Relaxed surfaces of SnAl4O8 (P-1)

Miller indices refer to the conventional cell with roughly a = 9.3 Å, b = 6.0 Å, c = 9.8 Å, alpha = 90.0°, beta = 93.2°, gamma = 80.8°. A slab's termination, or an adsorbate's site, needn't be the most stable one. Unless it was free, the lattice is the bulk crystal's, which may come from another functional.

A (10-1) slab (32 Al, 64 O and 8 Sn atoms), relaxed in r2SCAN with the first 28 atoms held:
104
Lattice="5.9928 0 0 -1.4214 13.0212 0 0 0 27.7237" pbc="T T F"
O 1.374 7.485 5.14
O 4.609 7.827 5.741
Sn 2.954 6.62 5.901
O 4.592 5.336 6.141
Al 0.079 6.622 6.068
O 1.432 5.239 6.239
O 1.518 2.323 6.944
O 4.498 2.331 6.919
Al 0.014 1.193 7.337
Al 2.996 1.183 7.322
O 0.07 12.972 7.263
O 3.079 12.987 7.298
Al 4.496 4.05 7.382
Al 1.538 4.016 7.475
O 0.221 7.408 7.731
Sn 4.565 8.61 7.702
O 0.166 9.931 7.718
O 2.961 9.934 7.719
O 2.887 7.438 7.77
Al 1.542 8.647 8.062
O -0.007 4.233 8.31
Al 0.081 11.58 8.335
O 3.044 4.286 8.369
Al 3.052 11.577 8.353
O 2.982 1.382 9.122
O 0.024 1.44 9.154
O 1.558 11.687 9.315
O 4.57 11.668 9.287
O 1.552 8.74 9.908
O 4.55 8.752 9.854
Al 4.481 1.58 9.996
Al 1.524 1.583 10.089
O 1.592 5.78 10.212
Sn -0.015 4.494 10.345
Al 3.043 4.539 10.332
O 4.449 5.831 10.34
O 4.402 3.222 10.549
O 1.606 3.261 10.537
Al 0.035 8.977 10.786
Al 3.07 8.995 10.784
O 4.497 0.133 11.081
O 1.502 0.163 11.195
Al 1.536 11.764 11.165
Al 4.581 11.779 11.159
O 0.054 10.644 11.331
O 3.063 10.663 11.34
Sn 1.552 6.324 12.143
O -0.005 7.786 12.124
O 3.095 7.806 12.131
Al 4.492 6.28 12.153
O 3.101 5.115 12.301
O -0.058 5.144 12.368
O 0.088 1.848 12.855
O 2.922 1.877 12.922
Al 1.532 0.711 13.072
Sn 4.472 0.668 13.083
O 1.508 12.207 13.094
O 4.608 12.227 13.101
O 1.54 9.35 13.884
O 4.549 9.37 13.893
O 4.522 6.828 14.03
O 1.527 6.858 14.144
Al 0.022 8.234 14.066
Al 3.067 8.25 14.06
Al 1.534 11.018 14.441
Al 4.568 11.036 14.439
O 4.417 3.733 14.685
O 1.622 3.772 14.675
O 1.574 1.162 14.884
Sn 0.046 2.5 14.878
Al 2.98 2.455 14.891
O 4.432 1.213 15.011
Al 4.5 5.41 15.137
Al 1.543 5.412 15.231
O 3.051 11.274 15.317
O 0.054 11.262 15.371
O 0.032 8.346 15.939
O 3.045 8.327 15.91
O 0.007 5.553 16.072
O 3.042 5.611 16.105
O 2.98 2.708 16.855
O 0.037 2.759 16.913
Al 1.551 8.438 16.873
Al 4.522 8.435 16.891
Al 3.062 11.368 17.163
O 1.643 10.081 17.505
O 4.438 10.085 17.506
Sn 0.039 11.405 17.521
O 1.716 12.577 17.453
O 4.384 12.608 17.491
Al 4.486 2.977 17.75
Al 1.528 2.943 17.841
Al 0.017 5.801 17.889
Al 3.028 5.811 17.905
O 1.524 7.028 17.928
O 4.533 7.043 17.963
O 1.526 4.661 18.305
O 4.505 4.67 18.282
O 4.591 1.756 18.988
O 1.432 1.656 19.082
Al 5.946 0.37 19.154
Sn 3.071 0.372 19.323
O -0.005 12.186 19.482
O 3.229 12.525 20.077
